Relaxed crystal structures

K2MoO4 (Fd-3m), relaxed in HSE06:
{"group": "Fd-3m", "origin": 2, "cell": {"a": 9.984}, "sites": [["K", "16d", 0.5, 0.5, 0.5], ["Mo", "8a", 0.125, 0.125, 0.125], ["O", "32e", 0.2269, 0.2269, 0.2269]]}

Cs2MoO4 (Fd-3m), relaxed in HSE06:
{"group": "Fd-3m", "origin": 2, "cell": {"a": 10.852}, "sites": [["Cs", "16d", 0.5, 0.5, 0.5], ["Mo", "8a", 0.125, 0.125, 0.125], ["O", "32e", 0.2188, 0.2188, 0.2188]]}

Cs3NaMo2O8 (P-3m1), relaxed in HSE06:
{"group": "P-3m1", "cell": {"a": 6.407, "c": 8.29}, "sites": [["Na", "1a", 0, 0, 0], ["Cs", "1b", 0, 0, 0.5], ["Cs", "2d", "1/3", "2/3", 0.8257], ["Mo", "2d", "1/3", "2/3", 0.2632], ["O", "2d", "1/3", "2/3", 0.4731], ["O", "6i", 0.184, 0.816, 0.1895]]}

Cs3RbMo2O8 (P-3m1), relaxed in HSE06:
{"group": "P-3m1", "cell": {"a": 6.653, "c": 8.549}, "sites": [["Rb", "1a", 0, 0, 0], ["Cs", "1b", 0, 0, 0.5], ["Cs", "2d", "1/3", "2/3", 0.8245], ["Mo", "2d", "1/3", "2/3", 0.2861], ["O", "2d", "1/3", "2/3", 0.4899], ["O", "6i", 0.1898, 0.8102, 0.2143]]}

Cs2MoO4 (Fddd), relaxed in HSE06:
{"group": "Fddd", "origin": 2, "cell": {"a": 7.542, "b": 15.611, "c": 12.122}, "sites": [["Cs", "16g", 0.125, 0.125, 0.4446], ["Mo", "8a", 0.125, 0.125, 0.125], ["O", "32h", -0.0097, 0.0615, 0.2108]]}

CsRbMoO4 (Pnma), relaxed in HSE06:
{"group": "Pnma", "cell": {"a": 8.432, "b": 6.587, "c": 11.298}, "sites": [["Cs", "4c", 0.6685, 0.25, 0.4242], ["Rb", "4c", 1.0083, 0.25, 0.7108], ["Mo", "4c", 0.2143, 0.25, 0.4166], ["O", "4c", 0.0101, 0.25, 0.4422], ["O", "4c", 0.3147, 0.25, 0.5537], ["O", "8d", 0.2678, 0.0315, 0.3361]]}

Cs2MoO4 (C2/m), relaxed in HSE06:
{"group": "C2/m", "cell": {"a": 13.572, "b": 6.565, "c": 8.341, "beta": 116.21}, "sites": [["Cs", "4i", 0.5171, 0, 0.2427], ["Cs", "4i", 0.8434, 0, 0.2535], ["Mo", "4i", 0.1758, 0, 0.2236], ["O", "4i", 0.3183, 0, 0.3631], ["O", "4i", 0.1, 0, 0.3488], ["O", "8j", 0.1442, 0.2195, 0.0892]]}

Cs8WMo3O16 (Pm), relaxed in HSE06:
{"group": "Pm", "cell": {"a": 8.614, "b": 6.705, "c": 11.721, "beta": 89.98}, "sites": [["Cs", "1a", 0.675, 0, 0.424], ["Cs", "1b", 0.8232, 0.5, 0.924], ["Cs", "1b", 0.3243, 0.5, 0.5759], ["Cs", "1a", 0.1744, 0, 0.0731], ["Cs", "1a", 0.0027, 0, 0.7089], ["Cs", "1b", 0.4941, 0.5, 0.2078], ["Cs", "1b", 0.9937, 0.5, 0.2901], ["Cs", "1a", 0.5037, 0, 0.7904], ["W", "1a", 0.2172, 0, 0.416], ["Mo", "1b", 0.2803, 0.5, 0.9158], ["Mo", "1b", 0.781, 0.5, 0.5827], ["Mo", "1a", 0.7175, 0, 0.0823], ["O", "1a", 0.0133, 0, 0.4324], ["O", "1b", 0.4823, 0.5, 0.9317], ["O", "1b", 0.9831, 0.5, 0.5668], ["O", "1a", 0.5155, 0, 0.0663], ["O", "1a", 0.3071, 0, 0.5527], ["O", "1b", 0.1913, 0.5, 0.0514], ["O", "1b", 0.6922, 0.5, 0.4471], ["O", "1a", 0.8063, 0, 0.9466], ["O", "2c", 0.2757, 0.2168, 0.3404], ["O", "2c", 0.2223, 0.285, 0.841], ["O", "2c", 0.7228, 0.2851, 0.6576], ["O", "2c", 0.7756, 0.215, 0.157]]}
